Relaxed structures from a DFT study of an O vacancy near the interface of amorphous HfO2 on amorphous SiO2

They can include metastable forms and reference structures, such as a clean host or a free molecule. Learned potentials proposed many of the starting structures, and made any amorphous part.

A periodic cell (Hf80O299Si70, charge +1, net moment 1 μB), relaxed in HSE06:
449
Lattice="11 11 0 -11 11 0 0 0 24.3671" pbc="T T T"
Hf -2.966 7.358 0.088
O -3.977 14.654 0.072
O 7.041 14.663 0.092
Hf -7.604 10.803 0.221
Si 7.988 13.335 0.183
Si -2.959 13.39 0.187
Hf -3.003 18.353 0.19
Hf 3.213 10.764 0.282
O 0.794 8.626 0.435
O 1.23 3.295 0.556
O 1.152 14.303 0.553
O 0.936 19.82 0.748
Hf -6.647 7.604 0.909
Hf 4.305 7.625 0.882
O 7.022 12.218 0.932
O -3.877 12.259 0.963
O -1.69 2.767 1.063
Hf -0.403 4.61 1.111
O -1.659 13.836 1.087
Hf -0.412 15.684 1.145
O -4.725 8.063 1.182
Hf -0.216 10.226 1.175
O 6.202 8.022 1.27
O 1.487 11.295 1.325
O -9.235 11.361 1.339
O -2.275 5.805 1.379
O -1.953 8.723 1.359
Hf -3.687 10.107 1.455
Hf 7.258 10.063 1.548
O -2.31 16.782 1.481
O -2.061 19.643 1.509
Hf -0.076 21.565 1.52
O -7.388 9.374 1.829
O -6.889 11.97 1.835
O 3.33 9.268 1.886
O 3.913 11.862 1.903
O 9.006 11.119 2.038
O -1.819 11.175 2
Hf -8.601 13.22 2.027
Hf 2.252 13.215 2.095
O 0.622 5.876 2.272
O 0.572 17.019 2.277
O 4.259 14.31 2.442
O 3.444 6.715 2.465
O -6.786 14.438 2.522
O 3.394 17.751 2.455
Hf 5.662 12.898 2.7
Hf -5.263 12.995 2.688
O 0.21 9.083 2.917
O 5.771 10.764 2.94
O -5.088 10.852 2.925
O 7.36 13.976 2.931
O 0.108 1.291 2.957
Hf -3.172 4.947 3.039
O -3.531 14.037 3.011
Hf -1.788 1.88 3.125
Hf -1.69 12.923 3.114
O 0.329 12.871 3.112
O 0.174 20.227 3.079
O -1.227 4.12 3.182
Hf 1.638 7.621 3.211
O 1.95 14.941 3.175
Hf 1.598 18.71 3.182
O 1.465 3.453 3.348
O -3.415 9.177 3.257
O -1.128 15.176 3.251
Hf -3.048 16.007 3.252
Hf -1.648 8.287 3.404
O 7.53 9.227 3.437
O -5.083 5.487 3.479
Hf -7.218 10.526 3.475
Hf 3.65 10.469 3.517
Hf -1.673 19.388 3.506
Hf 3.83 15.996 3.567
O -4.972 16.55 3.642
Hf 4.063 5.159 3.68
O -8.39 12.107 3.869
O 2.56 12.099 3.973
O -2.702 6.634 4.168
Hf 0.349 4.983 4.279
Hf 0.444 16.067 4.285
O -0.1 7.098 4.414
O -8.184 8.831 4.358
O -2.757 11.597 4.358
O 8.166 11.635 4.437
O -2.638 17.735 4.355
O -0.068 18.172 4.445
O 2.714 8.764 4.476
O 2.184 5.976 4.565
O -5.596 12.748 4.609
O 5.418 12.646 4.673
O 2.191 17.099 4.652
Hf -4.285 10.128 4.819
Hf 1.134 1.99 4.943
Hf 6.612 10.21 4.928
Hf 1.085 12.906 5.105
O -1.017 2.338 5.173
O -6.268 10.226 5.196
O 4.606 10.204 5.238
O -1.038 13.307 5.247
O 3.883 3.933 5.307
O -3.465 4.399 5.31
O -1.77 9.029 5.321
O 3.925 14.904 5.312
O -4.831 8.21 5.374
Hf -4.469 6.246 5.452
O 4.494 6.332 5.544
O 6.128 8.25 5.497
O -3.335 15.487 5.461
O 4.506 17.302 5.549
O -1.654 20.144 5.459
O -10.658 11.198 5.71
O 1.305 14.85 5.68
Hf -4.425 17.308 5.695
O 1.248 3.893 5.777
O 0.257 11.149 5.78
O -0.882 5.253 5.954
Hf -6.855 8.365 6.047
O -0.777 16.314 6.015
Hf 4.089 8.393 6.136
Hf -1.842 11.415 6.141
Hf 9.244 11.364 6.124
Hf -1.194 7.259 6.215
Hf 4.467 13.217 6.349
Hf -6.525 13.264 6.288
Hf -1.104 18.316 6.268
Hf -2.069 3.639 6.45
Hf 2.717 5.174 6.534
O -8.539 12.713 6.54
Hf -1.901 14.663 6.581
Hf 2.798 16.175 6.56
O -3.773 10.75 6.685
O 2.46 12.649 6.677
O 7.379 10.629 6.782
O -3.013 6.691 6.972
O 0.42 8.003 7.132
O -8.14 9.617 7.108
O -2.916 17.826 7.072
O -2.652 12.899 7.204
O 8.362 12.851 7.178
O 0.481 19.178 7.195
Hf 0.752 10.034 7.349
Hf -10.003 10.193 7.261
O 3.128 7.014 7.424
O 2.717 9.711 7.38
O 4.906 11.558 7.545
O 3.206 17.999 7.481
O -5.089 13.93 7.597
O 5.918 13.889 7.624
O -6.269 11.719 7.666
O -1.269 10.349 7.807
O 3.436 3.711 7.921
O -5.94 8.788 7.866
O 5.045 8.76 7.901
O 10.104 10.694 7.931
O 1.232 5.488 7.993
O 0.056 14.078 7.982
O 3.426 14.711 7.953
O 1.246 16.535 7.952
O 0.163 2.88 8.139
O -5.149 16.811 8.076
O -5.231 5.74 8.191
Hf -4.283 12.02 8.268
Hf 6.762 11.983 8.272
O -2.119 4.269 8.369
Hf 1.986 2.29 8.497
Hf 1.847 13.245 8.544
O -2.168 15.281 8.508
O 0.846 11.49 8.749
Hf 1.669 7.396 8.788
Hf -7.089 10.299 8.844
O -9.081 11.288 8.759
Hf 1.641 18.399 8.771
Hf -3.227 6.009 8.903
Hf 4.006 10.333 8.954
Hf -3.201 17.072 8.957
Hf -0.164 4.593 9.192
O -1.222 6.483 9.228
Hf -5.888 15.038 9.246
Hf -0.144 15.646 9.226
O -1.176 17.534 9.206
Hf -6.122 7.364 9.269
Hf 4.899 7.374 9.331
Hf 5.105 15.016 9.271
O 0.42 8.951 9.521
O -4.909 10.474 9.548
O 3.341 12.267 9.531
O -7.884 8.497 9.603
O 6.056 10.44 9.633
O -2.591 12.171 9.649
O 3.174 8.472 9.664
O 8.396 12.063 9.729
O 0.364 19.962 9.694
O -4.077 7.597 9.758
O 6.923 7.627 9.812
Hf -0.957 10.868 9.776
O 3.798 5.781 9.905
Hf 10.004 10.713 9.896
O 3.782 16.809 9.989
O -5.042 13.23 10.072
O 5.963 13.199 10.083
O -4.058 4.584 10.169
O -4.121 15.649 10.177
O 1.464 3.605 10.293
O 1.399 14.542 10.296
O 1.051 17.227 10.446
O 1.067 6.289 10.478
O -1.95 9.284 10.62
Hf 7.959 13.87 10.638
Hf -2.976 13.971 10.557
O -1.148 3.643 10.841
O 8.998 9.198 10.772
O 0.057 0.934 10.909
Hf -0.616 7.686 10.852
Hf -3.973 9.365 10.927
O -1.126 14.744 10.891
Hf -0.6 18.607 10.921
Hf 6.977 9.338 11.063
O -7.137 10.7 11.142
O 3.992 14.638 11.053
O -6.957 14.687 11.072
O -5.927 8.413 11.187
O -0.236 11.948 11.206
O 5.08 8.296 11.304
O 3.866 10.563 11.291
Hf 4.184 12.655 11.421
Hf 2.603 5.099 11.463
Hf -6.7 12.742 11.463
Hf 2.605 16.085 11.47
Hf 0.34 2.637 11.817
O -2.085 17.567 11.847
O -2.037 6.66 11.872
Hf 0.283 13.65 11.942
Si -6.864 9.392 12.094
O -3.653 10.894 12.126
Si 4.148 9.277 12.223
O 7.379 10.879 12.204
O -8.572 12.905 12.335
O 2.359 12.896 12.376
O -3.077 13.444 12.406
O 0.325 7.957 12.537
O 7.836 13.426 12.497
O 0.401 18.65 12.585
O 1.028 4.359 12.931
O -3.788 8.212 12.917
O -8.129 8.791 12.892
O 5.428 12.52 12.923
O -5.483 12.606 12.948
O 7.246 8.155 12.979
Si -3.912 12.197 13.026
O 3.46 16.954 13.024
O 3.471 5.893 13.059
O 2.915 8.677 13.062
Si 6.992 12.163 13.091
O 0.976 15.373 13.05
Si -2.633 7.086 13.286
O -5.822 9.781 13.312
Si -2.635 17.976 13.286
O 5.231 9.699 13.393
O 0.308 1.928 13.68
Si -9.169 12.444 13.808
O 0.329 12.94 13.825
Si 1.84 12.42 13.877
O 1.936 10.845 13.99
O -9.126 10.874 13.951
O -3.299 5.891 14.133
Si 0.025 7.647 14.081
Si -4.865 8.727 14.081
O -3.325 16.785 14.115
Si 0.055 18.52 14.143
O -1.362 4.189 14.209
Si 6.169 8.628 14.157
O -1.554 18.718 14.241
O -1.578 7.84 14.262
Si -8.751 9.373 14.29
Si 0.228 4.592 14.376
Si 4.319 6.02 14.421
O 5.363 7.279 14.422
O -5.673 7.383 14.412
Si 2.272 9.351 14.406
Si 4.313 17.098 14.38
O -3.446 11.937 14.545
O -1.366 15.163 14.463
Si 0.237 15.546 14.535
O 0.404 6.174 14.579
O 7.425 11.896 14.62
O 5.08 15.68 14.585
O -5.967 15.579 14.662
O 0.419 17.122 14.822
O 0.932 8.655 14.943
O -8.24 13.145 14.898
O 2.825 13.091 14.941
O 0.931 19.656 14.863
Si -2.589 4.793 15.098
O -3.944 9.437 15.207
Si -2.661 15.798 15.225
O 7.053 9.35 15.295
O -7.659 9.335 15.47
O 3.346 9.329 15.607
O -3.764 3.848 15.708
Si -3.225 10.848 15.693
O 0.693 3.908 15.762
O 3.532 6.316 15.822
Si 7.617 10.821 15.784
O -3.816 14.807 15.815
O 3.46 17.315 15.755
O 0.752 14.848 15.895
Si 5.627 14.964 15.936
Si -5.438 14.857 16.022
O -1.661 10.884 16.156
O 5.01 13.498 16.224
O 9.144 10.874 16.34
O -6.104 13.396 16.295
O -1.849 5.46 16.366
Si -7.667 12.978 16.399
Si 3.493 12.992 16.405
O -2.098 16.681 16.456
O 0.216 1.484 16.807
O -8.011 11.497 16.918
O 0.437 12.374 16.868
Si -7.619 9.944 16.963
O 6.707 11.224 17.048
O 3.33 11.519 17.006
Si 0.834 2.982 17.077
Si 3.392 9.928 17.102
O -3.964 11.264 17.055
Si 4.323 6.204 17.244
Si 0.994 13.893 17.168
O 5.086 15.857 17.194
Si 4.16 17.197 17.217
O -5.993 15.727 17.287
O 2.43 2.922 17.358
O 5.622 7.162 17.393
Si -0.895 11.602 17.405
O 2.597 13.904 17.396
O -5.805 7.395 17.543
O -6.124 9.947 17.455
Si 9.963 11.695 17.481
O 4.784 9.597 17.793
Si -2.12 5.745 17.923
O -8.508 9.042 17.953
O -3.463 6.565 18.055
O 2.329 9.171 18.051
Si -4.775 10.394 18.121
Si -2.007 16.746 18.059
Si 6.155 10.283 18.215
O -1.735 12.748 18.217
O 9.077 12.848 18.223
O 0.087 3.517 18.419
O 3.287 6.643 18.396
O 3.033 17.415 18.361
O -0.895 6.601 18.493
O 7.113 9.019 18.526
O -0.582 10.484 18.533
O 0.286 14.37 18.546
O -0.663 17.508 18.521
Si -4.592 7.518 18.602
O -4.03 9.031 18.577
O -2.35 4.382 18.748
Si 6.549 7.505 18.673
O 10.41 10.693 18.675
O -2.158 15.266 18.653
O -3.207 17.54 18.717
Si -1.376 3.143 19.038
Si 2.652 18.855 19.047
Si 2.603 7.948 19.092
Si -1.221 14.041 19.056
O -5.007 11.308 19.412
O 5.951 11.169 19.528
O 1.207 7.491 19.67
O 1.27 18.685 19.803
Si -0.343 7.211 19.866
Si -0.265 18.264 19.891
Si -1.073 10.193 20.049
O -5.019 7.066 20.103
O 5.795 7.255 20.073
Si 9.903 10.23 20.147
O -7.259 8.33 20.162
O -1.101 19.621 20.181
O 3.52 8.464 20.34
O -1.083 8.598 20.263
O -2.546 10.78 20.337
O 8.413 10.76 20.461
Si -3.956 11.508 20.605
O -1.382 2.886 20.65
Si 6.993 11.475 20.706
O -1.322 13.865 20.675
O -3.78 13.086 20.8
O 7.163 13.066 20.796
O -0.551 6.133 21.063
Si -6.22 7.51 21.099
Si 4.654 7.622 21.139
O -0.048 10.932 21.072
O -0.481 17.244 21.136
O -0.122 21.867 21.279
Si -2.685 2.835 21.62
Si -2.636 13.858 21.627
O 3.925 6.298 21.708
O 3.966 17.25 21.703
O -4.634 10.905 21.923
O -3.232 4.298 22.01
O -3.205 15.317 22.011
O 6.32 10.96 22.067
O -5.563 8.457 22.262
O 5.384 8.494 22.313
O 1.038 7.492 22.506
O 1.011 1.878 22.607
Si -0.328 6.555 22.613
Si 0.43 11.33 22.552
O 0.992 12.864 22.587
Si -10.563 11.348 22.707
O -5.811 15.23 22.672
O 5.18 15.186 22.711
Si -0.371 17.66 22.695
O 0.97 18.615 22.747
O 2.588 4.139 22.753
O 2.582 15.107 22.789
Si 3.873 5.16 22.867
O 1.719 10.28 22.914
Si 3.87 16.128 22.887
Si -4.826 9.724 22.963
O -9.248 10.322 23.039
O 8.519 13.028 23.032
O -2.423 13.069 23.047
O -1.564 7.426 23.115
Si 6.084 9.747 23.068
Si -4.331 4.596 23.168
Si -4.323 15.615 23.157
O -1.642 18.488 23.171
Si 1.607 8.651 23.435
Si 1.985 2.832 23.498
Si 1.93 13.814 23.526
O -4.242 6.13 23.575
O -4.246 17.135 23.607
O -0.189 5.329 23.666
O -3.458 9.352 23.75
O -0.599 10.968 23.711
O -0.246 16.399 23.709
Si 1.612 19.737 23.667
O 3.174 8.618 23.819
O -7.78 8.636 23.871
O 7.445 9.355 23.863
O 10.505 11.083 23.968
O -7.863 12.869 24.116
O -5.67 10.344 24.213
O 3.029 12.814 24.184
O 3.914 5.933 24.28
O 5.163 10.275 24.305
O 3.923 16.925 24.282

A periodic cell (Hf80O299Si70), relaxed in HSE06:
449
Lattice="11 11 0 -11 11 0 0 0 24.3671" pbc="T T T"
Hf -2.967 7.354 0.092
O -3.972 14.653 0.062
O 7.04 14.658 0.084
Hf -7.607 10.801 0.215
Si 7.987 13.33 0.18
Si -2.953 13.39 0.184
Hf -3 18.346 0.197
Hf 3.215 10.762 0.283
O 0.794 8.624 0.431
O 1.231 3.292 0.549
O 1.152 14.3 0.552
O 0.923 19.826 0.725
Hf -6.649 7.604 0.907
Hf 4.305 7.622 0.881
O 7.021 12.213 0.924
O -3.876 12.258 0.95
O -1.691 2.763 1.055
Hf -0.407 4.607 1.111
O -1.657 13.835 1.085
O -4.726 8.055 1.177
Hf -0.216 10.221 1.175
Hf -0.417 15.683 1.153
O 6.204 8.014 1.263
O 1.487 11.293 1.317
O -9.238 11.357 1.326
O -2.279 5.799 1.376
O -1.948 8.718 1.356
Hf -3.678 10.111 1.456
Hf 7.264 10.062 1.547
O -2.314 16.783 1.492
O -2.053 19.646 1.5
Hf -0.08 21.56 1.512
O -7.391 9.37 1.822
O -6.893 11.965 1.828
O 3.34 9.27 1.883
O 3.916 11.858 1.901
O 9.006 11.119 2.033
O -1.82 11.177 1.99
Hf -8.609 13.213 2.029
Hf 2.253 13.211 2.097
O 0.616 5.875 2.265
O 0.573 17.013 2.277
O 4.258 14.309 2.438
O 3.443 6.713 2.458
O -6.79 14.433 2.506
O 3.398 17.749 2.453
Hf 5.662 12.896 2.704
Hf -5.262 12.996 2.678
O 0.111 1.297 2.938
O 0.213 9.078 2.913
O 5.78 10.761 2.943
O -5.078 10.853 2.909
O 7.362 13.971 2.926
Hf -3.175 4.944 3.047
O -3.528 14.034 3.011
Hf -1.784 1.879 3.125
Hf -1.687 12.925 3.118
O 0.331 12.864 3.107
O 0.179 20.222 3.066
O -1.226 4.116 3.173
Hf 1.641 7.614 3.214
O 1.95 14.933 3.178
Hf 1.61 18.711 3.196
O 1.465 3.452 3.345
O -3.406 9.176 3.254
O -1.126 15.171 3.253
Hf -3.051 16.012 3.282
Hf -1.643 8.278 3.407
O 7.532 9.204 3.424
O -5.085 5.483 3.481
Hf -7.215 10.524 3.469
Hf 3.66 10.466 3.52
Hf -1.665 19.375 3.499
Hf 3.833 15.993 3.57
Hf 4.061 5.149 3.678
O -4.975 16.535 3.664
O -8.39 12.104 3.866
O 2.561 12.091 3.969
O -2.7 6.63 4.162
Hf 0.347 4.978 4.278
Hf 0.447 16.066 4.287
O -0.097 7.093 4.415
O -8.191 8.844 4.357
O -2.742 11.593 4.355
O 8.165 11.626 4.427
O -2.609 17.726 4.362
O -0.05 18.174 4.446
O 2.72 8.764 4.473
O 2.177 5.972 4.55
O -5.596 12.743 4.592
O 2.199 17.095 4.647
O 5.401 12.659 4.668
Hf -4.273 10.128 4.818
Hf 6.628 10.174 4.929
Hf 1.142 1.993 4.951
Hf 1.091 12.907 5.104
O -1.017 2.343 5.168
O -6.254 10.215 5.171
O 4.625 10.192 5.235
O -1.028 13.305 5.246
O 3.877 3.92 5.288
O -3.459 4.399 5.305
O -1.757 9.018 5.318
O 3.928 14.915 5.313
O -4.81 8.21 5.372
O -1.654 20.145 5.441
Hf -4.467 6.25 5.462
O 4.465 6.331 5.536
O 6.13 8.221 5.506
O -3.325 15.485 5.476
O 4.512 17.312 5.56
O -10.667 11.203 5.677
O 1.31 14.851 5.68
O 1.246 3.89 5.775
O 0.267 11.148 5.779
Hf -4.45 17.274 5.764
O -0.881 5.252 5.952
O -0.768 16.315 6.015
Hf -6.835 8.384 6.076
Hf 4.091 8.387 6.14
Hf -1.836 11.41 6.147
Hf 9.244 11.366 6.117
Hf -1.183 7.257 6.226
Hf -6.526 13.239 6.282
Hf -1.102 18.314 6.261
Hf 4.469 13.227 6.353
Hf -2.068 3.644 6.458
Hf 2.723 5.174 6.532
O -8.533 12.694 6.547
Hf -1.881 14.654 6.592
Hf 2.801 16.189 6.566
O -3.739 10.727 6.68
O 2.464 12.654 6.674
O 7.381 10.625 6.777
O -3.006 6.687 6.973
O 0.438 8.006 7.124
O -8.136 9.638 7.102
O -2.897 17.837 7.072
Hf -10.002 10.185 7.217
O -2.659 12.897 7.196
O 8.362 12.85 7.169
O 0.481 19.171 7.2
O 2.727 9.711 7.375
Hf 0.761 10.037 7.351
O 3.16 7.007 7.452
O 4.908 11.565 7.541
O 3.201 18.012 7.479
O -6.206 11.63 7.55
O -5.112 13.898 7.596
O 5.926 13.899 7.619
O -1.255 10.342 7.807
O 3.425 3.731 7.882
O -5.924 8.795 7.861
O 5.052 8.768 7.899
O 10.099 10.671 7.906
O 3.433 14.716 7.948
O 1.229 5.503 7.978
O 0.053 14.085 7.975
O 1.254 16.54 7.964
O -5.127 16.835 7.978
O 0.18 2.888 8.173
O -5.227 5.751 8.193
Hf -4.295 12.014 8.268
Hf 6.766 11.985 8.268
O -2.125 4.264 8.378
Hf 2.039 2.268 8.526
Hf 1.848 13.251 8.541
O -2.169 15.274 8.508
O -9.158 11.268 8.74
O 0.848 11.5 8.744
Hf 1.671 7.394 8.79
Hf 1.65 18.412 8.785
Hf -3.224 6.017 8.911
Hf -7.136 10.399 8.877
Hf -3.218 17.057 8.943
Hf 4.015 10.329 8.951
Hf -0.143 4.581 9.191
O -1.216 6.491 9.21
Hf -0.147 15.651 9.23
O -1.192 17.521 9.225
Hf 4.889 7.349 9.303
Hf -6.122 7.402 9.264
Hf -5.943 14.946 9.268
Hf 5.114 15.03 9.264
O 0.431 8.95 9.518
O 3.342 12.27 9.523
O -7.88 8.53 9.589
O 6.064 10.442 9.623
O -4.934 10.499 9.586
O -2.561 12.17 9.643
O 3.183 8.468 9.663
O 8.401 12.059 9.714
O 0.36 19.95 9.708
O -4.071 7.609 9.756
O 6.907 7.612 9.801
Hf -0.958 10.873 9.78
O 3.803 5.753 9.898
Hf 10.024 10.702 9.875
O 3.768 16.831 9.98
O -4.958 13.235 10.07
O 5.967 13.202 10.072
O -4.155 15.657 10.145
O -4.055 4.587 10.172
O 1.471 3.618 10.322
O 1.406 14.545 10.291
O 1.074 6.297 10.475
Hf -2.999 13.973 10.548
O 1.047 17.232 10.457
O -1.951 9.275 10.601
Hf 7.974 13.87 10.617
O -1.147 3.654 10.848
Hf -0.616 7.684 10.838
O 8.994 9.198 10.752
O 0.025 0.934 10.927
Hf -3.979 9.371 10.933
O -1.119 14.747 10.886
Hf -0.61 18.601 10.926
Hf 6.976 9.328 11.042
O 4.001 14.647 11.04
O -5.927 8.393 11.202
O -7.194 10.653 11.177
O -0.197 11.932 11.209
O -6.931 14.703 11.165
O 5.079 8.294 11.295
O 3.874 10.568 11.281
Hf -6.787 12.717 11.398
Hf 4.191 12.663 11.407
Hf 2.618 5.096 11.476
Hf 2.61 16.09 11.458
Hf 0.332 2.638 11.825
O -2.035 6.647 11.86
Hf 0.278 13.652 11.927
O -2.089 17.566 11.867
Si -6.872 9.363 12.112
O -3.571 10.858 12.148
Si 4.147 9.278 12.211
O 7.363 10.862 12.201
O -8.615 12.877 12.336
O 2.37 12.906 12.374
O -3.064 13.433 12.398
O 0.318 7.948 12.532
O 7.848 13.41 12.475
O 0.382 18.674 12.599
O -5.481 12.536 12.842
O 1.034 4.351 12.947
O -3.788 8.192 12.915
O -8.12 8.749 12.932
O 5.432 12.527 12.913
O 7.238 8.155 12.981
O 2.903 8.69 13.044
Si -3.916 12.18 12.994
O 0.972 15.374 13.042
O 3.467 16.941 13.025
O 3.458 5.919 13.08
Si 6.994 12.158 13.074
Si -2.633 7.067 13.274
O -5.813 9.763 13.314
Si -2.643 17.98 13.3
O 5.215 9.698 13.395
O 0.286 1.924 13.695
Si -9.198 12.417 13.811
O 0.332 12.96 13.822
O -9.167 10.844 13.949
Si 1.84 12.428 13.868
O 1.911 10.851 13.979
O -3.301 5.871 14.12
Si 0.021 7.639 14.075
Si -4.856 8.714 14.081
O -3.333 16.786 14.129
O -1.358 4.182 14.218
Si 6.161 8.635 14.153
Si 0.041 18.519 14.154
O -1.582 7.819 14.258
Si -8.762 9.354 14.307
O -1.567 18.722 14.262
Si 0.231 4.588 14.382
Si 4.314 6.03 14.433
O 5.361 7.287 14.441
O -5.665 7.371 14.424
Si 2.258 9.359 14.387
Si 4.317 17.09 14.38
O -3.491 11.947 14.539
O -1.375 15.152 14.465
Si 0.23 15.535 14.524
O 0.405 6.171 14.588
O 7.425 11.901 14.609
O 5.08 15.67 14.591
O -5.972 15.587 14.669
O 0.401 17.111 14.816
O 0.924 8.655 14.933
O -8.257 13.106 14.902
O 2.827 13.079 14.943
O 0.931 19.63 14.896
Si -2.59 4.787 15.097
O -3.938 9.43 15.205
Si -2.665 15.791 15.228
O 7.047 9.358 15.29
O -7.665 9.347 15.484
O 3.331 9.34 15.591
O -3.762 3.841 15.713
Si -3.243 10.858 15.678
O 0.691 3.911 15.774
O 3.532 6.319 15.84
Si 7.619 10.828 15.773
O -3.821 14.803 15.821
O 3.465 17.309 15.759
O 0.751 14.847 15.889
Si 5.629 14.955 15.94
Si -5.443 14.854 16.021
O -1.677 10.9 16.142
O 5.009 13.491 16.232
O 9.147 10.878 16.327
O -6.11 13.391 16.283
O -1.858 5.466 16.363
Si -7.671 12.968 16.398
Si 3.49 12.987 16.407
O -2.097 16.67 16.461
O 0.223 1.479 16.81
O 0.43 12.374 16.863
Si -7.624 9.943 16.979
O 6.719 11.23 17.046
O -3.977 11.26 17.048
O -8.006 11.498 16.951
O 3.328 11.517 17.02
Si 0.838 2.978 17.08
Si 3.392 9.924 17.09
Si 0.99 13.892 17.16
O 5.091 15.85 17.199
Si 4.168 17.192 17.218
Si 4.326 6.194 17.256
O -5.996 15.714 17.295
O 2.435 2.923 17.355
O 5.627 7.148 17.404
Si -0.906 11.606 17.393
O 2.592 13.902 17.394
O -5.79 7.386 17.542
O -6.13 9.93 17.476
Si 9.965 11.691 17.474
O 4.794 9.59 17.76
Si -2.111 5.743 17.923
O -8.517 9.038 17.964
O 2.34 9.162 18.047
O -3.446 6.57 18.078
Si -4.776 10.392 18.122
Si -2.003 16.742 18.062
Si 6.157 10.279 18.201
O -1.742 12.75 18.212
O 9.08 12.843 18.219
O 0.094 3.506 18.427
O 3.293 6.633 18.412
O 3.044 17.413 18.364
O -0.875 6.589 18.487
O 7.114 9.016 18.52
O -0.591 10.485 18.521
O 0.282 14.368 18.54
O -0.655 17.499 18.522
Si -4.586 7.518 18.608
O -4.026 9.033 18.583
O -2.342 4.377 18.742
Si 6.556 7.502 18.677
O 10.407 10.683 18.665
O -2.161 15.265 18.664
O -3.194 17.546 18.724
Si -1.372 3.137 19.037
Si 2.611 7.945 19.095
Si -1.222 14.038 19.054
Si 2.653 18.848 19.053
O -5.004 11.311 19.41
O 5.944 11.158 19.519
O 1.213 7.499 19.676
O 1.275 18.667 19.812
Si -0.337 7.209 19.863
Si -0.263 18.254 19.894
Si -1.071 10.192 20.041
O -5.02 7.064 20.106
O 5.805 7.255 20.079
Si 9.902 10.225 20.14
O -7.259 8.329 20.167
O -1.083 8.596 20.249
O -1.095 19.616 20.178
O 3.53 8.467 20.338
O -2.543 10.78 20.335
O 8.409 10.749 20.449
O -1.385 2.878 20.648
Si -3.954 11.505 20.605
Si 6.989 11.465 20.696
O -1.317 13.856 20.672
O -3.778 13.083 20.802
O 7.16 13.056 20.785
O -0.551 6.134 21.061
Si -6.221 7.506 21.103
Si 4.66 7.619 21.142
O -0.044 10.927 21.064
O -0.49 17.236 21.138
O -0.126 21.871 21.268
Si -2.691 2.825 21.615
Si -2.631 13.854 21.626
O 3.925 6.295 21.702
O 3.964 17.245 21.701
O -4.633 10.897 21.918
O -3.239 4.289 21.999
O -3.199 15.315 22.003
O 6.319 10.95 22.058
O -5.562 8.452 22.264
O 5.386 8.487 22.317
O 1.036 7.49 22.503
Si 0.431 11.323 22.547
O 1.011 1.879 22.597
Si -0.331 6.555 22.612
O 0.991 12.858 22.585
O 2.592 4.136 22.748
Si -10.564 11.349 22.697
O -5.806 15.23 22.662
O 5.178 15.183 22.707
Si -0.375 17.656 22.698
O 0.97 18.608 22.736
O 2.58 15.103 22.787
Si 3.876 5.157 22.863
O 1.722 10.275 22.906
Si 3.867 16.124 22.886
Si -4.825 9.72 22.965
O -9.249 10.32 23.02
O 8.512 13.02 23.026
O -2.414 13.068 23.044
O -1.567 7.425 23.112
Si 6.087 9.743 23.069
Si -4.317 15.614 23.149
Si -4.332 4.592 23.163
O -1.643 18.489 23.171
Si 1.608 8.649 23.432
Si 1.987 2.829 23.493
Si 1.929 13.81 23.527
O -4.238 6.127 23.565
O -4.238 17.134 23.596
O -0.193 5.326 23.661
O -3.456 9.351 23.749
O -0.597 10.958 23.705
O -0.252 16.398 23.713
Si 1.609 19.737 23.652
O 3.174 8.614 23.817
O -7.784 8.633 23.863
O 7.447 9.354 23.862
O 10.503 11.086 23.957
O -7.861 12.861 24.101
O -5.673 10.341 24.207
O 3.031 12.811 24.18
O 3.921 5.93 24.273
O 5.163 10.275 24.299
O 3.922 16.923 24.279
